Relaxed structures: P63/mmc K3P(10-10) on Pmc21 ScAlN2(100) [wurtzite (11-20)]

1 cell of K3P(10-10) on 2 of ScAlN2(100), with [1-210] along [010]; the film is strained by +4.9% and −1.0% in the plane and −1.6% along its normal. The learned potential PET-MAD placed the film on the substrate, for up to three pairs of terminations. DFT then relaxed up to 6 Å on each side of the interface, with the rest of the substrate held and the rest of the film rigid, and the same atoms of each slab alone.

The interface (24 Al, 30 K, 48 N, 10 P and 24 Sc atoms), relaxed in r2SCAN+rVV10:
136
Lattice="0 5.9155 0 -9.8678 0 0 0 0 57.6" pbc="T T F"
Sc -7.434 1.011 6.835
Sc -2.5 1.011 6.835
Sc -4.967 4.91 6.837
Sc -0.033 4.91 6.837
N -5.326 0.983 6.971
N -0.392 0.983 6.971
N -7.79 4.938 6.971
N -2.856 4.938 6.971
Al -9.816 1.985 8.515
Al -4.882 1.985 8.515
N -7.916 2.125 8.473
N -2.982 2.125 8.473
N -5.446 3.794 8.473
N -0.512 3.794 8.473
Al -7.347 3.933 8.514
Al -2.413 3.933 8.514
Sc -7.414 1.039 10.175
Sc -2.48 1.039 10.175
N -5.247 1.086 10.201
N -0.313 1.086 10.201
N -7.714 4.832 10.202
N -2.78 4.832 10.202
Sc -4.944 4.878 10.177
Sc -0.01 4.878 10.177
Al -9.776 2.013 11.839
Al -4.842 2.013 11.839
N -7.898 2.132 11.839
N -2.964 2.132 11.839
N -5.431 3.784 11.839
N -0.497 3.784 11.839
Al -7.309 3.903 11.839
Al -2.375 3.903 11.839
Sc -7.404 1.038 13.5
Sc -2.47 1.038 13.5
N -5.242 1.085 13.5
N -0.308 1.085 13.5
N -7.709 4.83 13.5
N -2.775 4.83 13.5
Sc -4.937 4.878 13.5
Sc -0.003 4.878 13.5
Al -9.776 2.013 15.161
Al -4.842 2.013 15.161
N -7.898 2.132 15.161
N -2.964 2.132 15.161
N -5.431 3.784 15.161
N -0.497 3.784 15.161
Al -7.309 3.903 15.161
Al -2.375 3.903 15.161
Sc -7.404 1.038 16.822
Sc -2.47 1.038 16.822
N -5.242 1.085 16.822
N -0.308 1.085 16.822
N -7.709 4.83 16.822
N -2.775 4.83 16.822
Sc -4.937 4.878 16.822
Sc -0.003 4.878 16.822
Al -9.776 2.013 18.483
Al -4.842 2.013 18.483
N -7.898 2.132 18.483
N -2.964 2.132 18.483
N -5.431 3.784 18.483
N -0.497 3.784 18.483
Al -7.309 3.903 18.483
Al -2.375 3.903 18.483
Sc -7.404 1.038 20.144
Sc -2.47 1.038 20.144
N -5.242 1.085 20.144
N -0.308 1.085 20.144
N -7.709 4.83 20.144
N -2.775 4.83 20.144
Sc -4.937 4.878 20.144
Sc -0.003 4.878 20.144
Al -2.356 3.931 21.737
Al -9.741 2.005 21.757
N -7.854 2.085 21.847
Al -4.856 2.052 21.786
N -2.981 2.181 21.805
N -0.468 3.764 21.81
Al -7.33 3.901 21.792
N -5.433 3.85 21.871
N -2.631 5.083 23.195
N -5.255 1.103 23.449
N -0.28 1.099 23.431
N -7.901 4.761 23.425
Sc -7.415 0.892 23.512
Sc -2.428 1.172 23.524
Sc -4.673 4.948 23.51
Sc -0.349 4.868 23.548
Al -9.589 2.296 24.689
Al -7.138 3.67 24.671
Al -4.74 2.176 24.899
N -5.409 3.844 25.124
N -7.873 2.092 25.152
N -0.664 3.685 25.275
N -3.08 1.776 25.44
Al -2.128 3.106 26.238
K -0.982 0.103 26.806
K -5.22 4.803 27.64
K -8.459 3 27.928
P -2.155 3.646 28.449
K -3.979 1.185 29.636
P -7.161 0.689 29.947
K -0.506 0.607 30.091
K -7.047 3.705 31.378
K -2.233 3.758 31.537
P -2.11 0.774 33.006
K -8.723 0.785 33.096
K -5.364 0.765 33.097
K -3.791 3.747 34.683
K -0.432 3.717 34.682
P -7.045 3.735 34.772
K -7.058 0.779 36.334
K -2.119 0.772 36.252
P -2.11 3.732 37.814
K -8.723 3.743 37.904
K -5.364 3.723 37.905
K -3.791 0.789 39.491
K -0.432 0.76 39.49
P -7.045 0.778 39.58
K -7.058 3.736 41.142
K -2.119 3.73 41.06
P -2.11 0.774 42.622
K -8.723 0.785 42.712
K -5.364 0.765 42.713
K -3.791 3.747 44.299
K -0.432 3.717 44.298
P -7.045 3.735 44.388
K -7.054 0.779 45.876
K -2.12 0.771 45.916
K -8.735 3.739 47.49
K -5.359 3.735 47.481
P -2.119 3.726 47.526
P -7.051 0.783 49.07
K -3.877 0.787 49.202
K -0.357 0.772 49.202
K -7.032 3.742 50.785

The strained slab of P63/mmc K3P(10-10) alone (30 K and 10 P atoms), relaxed in r2SCAN+rVV10:
40
Lattice="0 5.9155 0 -9.8678 0 0 0 0 38.4" pbc="T T F"
K -1.999 0.806 7.119
K -8.726 3.796 8.681
K -5.201 3.77 8.667
P -2.029 3.767 8.808
P -6.957 0.824 10.384
K -3.717 0.822 10.393
K -0.33 0.849 10.429
K -6.96 3.779 11.969
K -2.052 3.784 12.007
P -2.007 0.823 13.502
K -8.621 0.834 13.591
K -5.262 0.814 13.592
K -3.689 3.795 15.178
K -0.33 3.766 15.178
P -6.943 3.784 15.268
K -2.017 0.821 16.748
K -6.955 0.827 16.83
P -2.007 3.78 18.31
K -8.621 3.792 18.399
K -5.262 3.772 18.401
K -3.689 0.837 19.986
K -0.33 0.808 19.986
P -6.943 0.826 20.076
K -6.955 3.785 21.638
K -2.017 3.779 21.556
P -2.007 0.823 23.118
K -8.621 0.834 23.208
K -5.262 0.814 23.209
K -3.689 3.795 24.795
K -0.33 3.766 24.794
P -6.943 3.784 24.884
K -6.952 0.828 26.372
K -2.018 0.819 26.411
K -8.633 3.788 27.986
K -5.257 3.784 27.977
P -2.016 3.775 28.021
P -6.948 0.831 29.566
K -3.775 0.836 29.697
K -0.255 0.821 29.697
K -6.93 3.79 31.281

The interface (24 Al, 30 K, 48 N, 10 P and 24 Sc atoms), relaxed in r2SCAN+rVV10:
136
Lattice="0 5.9155 0 -9.8678 0 0 0 0 57.6" pbc="T T F"
N -7.95 2.082 6.811
N -3.016 2.082 6.811
N -5.483 3.836 6.811
N -0.549 3.836 6.811
Al -9.702 2.229 7.12
Al -4.768 2.229 7.12
Al -7.235 3.689 7.12
Al -2.301 3.689 7.12
Sc -7.413 1.004 8.428
Sc -2.479 1.004 8.428
Sc -4.945 4.914 8.429
Sc -0.011 4.914 8.429
N -5.269 1.103 8.515
N -0.335 1.103 8.515
N -7.736 4.816 8.514
N -2.802 4.816 8.514
N -7.897 2.114 10.118
N -2.963 2.114 10.118
N -5.431 3.802 10.117
N -0.497 3.802 10.117
Al -9.78 2.025 10.169
Al -4.846 2.025 10.169
Al -7.314 3.891 10.168
Al -2.38 3.891 10.168
Sc -7.404 1.038 11.796
Sc -2.47 1.038 11.796
N -5.242 1.085 11.796
N -0.308 1.085 11.796
N -7.709 4.83 11.796
N -2.775 4.83 11.796
Sc -4.937 4.878 11.796
Sc -0.003 4.878 11.796
Al -9.776 2.013 13.457
Al -4.842 2.013 13.457
N -7.898 2.132 13.457
N -2.964 2.132 13.457
N -5.431 3.784 13.457
N -0.497 3.784 13.457
Al -7.309 3.903 13.457
Al -2.375 3.903 13.457
Sc -7.404 1.038 15.118
Sc -2.47 1.038 15.118
N -5.242 1.085 15.118
N -0.308 1.085 15.118
N -7.709 4.83 15.118
N -2.775 4.83 15.118
Sc -4.937 4.878 15.118
Sc -0.003 4.878 15.118
Al -9.776 2.013 16.779
Al -4.842 2.013 16.779
N -7.898 2.132 16.779
N -2.964 2.132 16.779
N -5.431 3.784 16.779
N -0.497 3.784 16.779
Al -7.309 3.903 16.779
Al -2.375 3.903 16.779
Sc -7.404 1.038 18.44
Sc -2.47 1.038 18.44
N -5.242 1.085 18.44
N -0.308 1.085 18.44
N -7.709 4.83 18.44
N -2.775 4.83 18.44
Sc -4.937 4.878 18.44
Sc -0.003 4.878 18.44
Al -9.776 2.013 20.101
Al -4.842 2.013 20.101
N -7.898 2.132 20.101
N -2.964 2.132 20.101
N -5.431 3.784 20.101
N -0.497 3.784 20.101
Al -7.309 3.903 20.101
Al -2.375 3.903 20.101
N -5.312 1.107 21.746
N -7.682 4.837 21.736
Sc -9.82 4.893 21.73
N -2.829 4.871 21.682
Sc -2.442 1.043 21.751
Sc -7.467 1.074 21.835
N -0.265 1.102 21.787
Sc -5.008 4.906 21.769
N -3.022 2.206 23.348
Al -2.376 3.958 23.289
Al -4.908 2.02 23.387
N -0.507 3.83 23.377
Al -9.775 2.05 23.491
N -5.46 3.826 23.509
Al -7.365 3.955 23.45
N -7.876 2.14 23.61
N -2.713 5.004 24.843
N -7.965 5.022 24.869
N -5.123 0.969 25.001
Sc -2.624 1.145 24.984
N -0.554 1.162 25.036
Sc -0.219 5.065 24.985
Sc -4.733 4.887 25.072
Sc -7.325 0.937 25.279
K -7.498 3.768 27.082
K -0.702 1.456 27.902
K -4.366 1.149 28.122
P -7.494 0.837 28.237
P -2.652 3.885 29.926
K -5.835 4.081 29.983
K -9.335 4.257 29.973
K -2.591 0.971 31.42
K -7.541 1.091 31.431
P -7.567 3.971 33.009
K -4.313 3.983 33.099
K -0.954 3.963 33.1
K -9.249 1.028 34.686
K -5.889 0.999 34.685
P -2.635 1.017 34.775
K -7.576 3.97 36.255
K -2.647 3.976 36.338
P -7.567 1.014 37.817
K -4.313 1.025 37.907
K -0.954 1.005 37.908
K -9.249 3.986 39.494
K -5.889 3.957 39.494
P -2.635 3.975 39.583
K -7.576 1.012 41.064
K -2.647 1.018 41.146
P -7.567 3.971 42.625
K -4.313 3.983 42.715
K -0.954 3.963 42.716
K -9.249 1.028 44.302
K -5.889 0.999 44.302
P -2.635 1.017 44.392
K -7.578 3.968 45.919
K -2.644 3.977 45.88
P -7.576 1.008 47.529
K -4.325 1.021 47.494
K -0.949 1.017 47.485
P -2.64 3.98 49.073
K -9.334 3.985 49.205
K -5.814 3.969 49.205
K -2.622 1.024 50.789
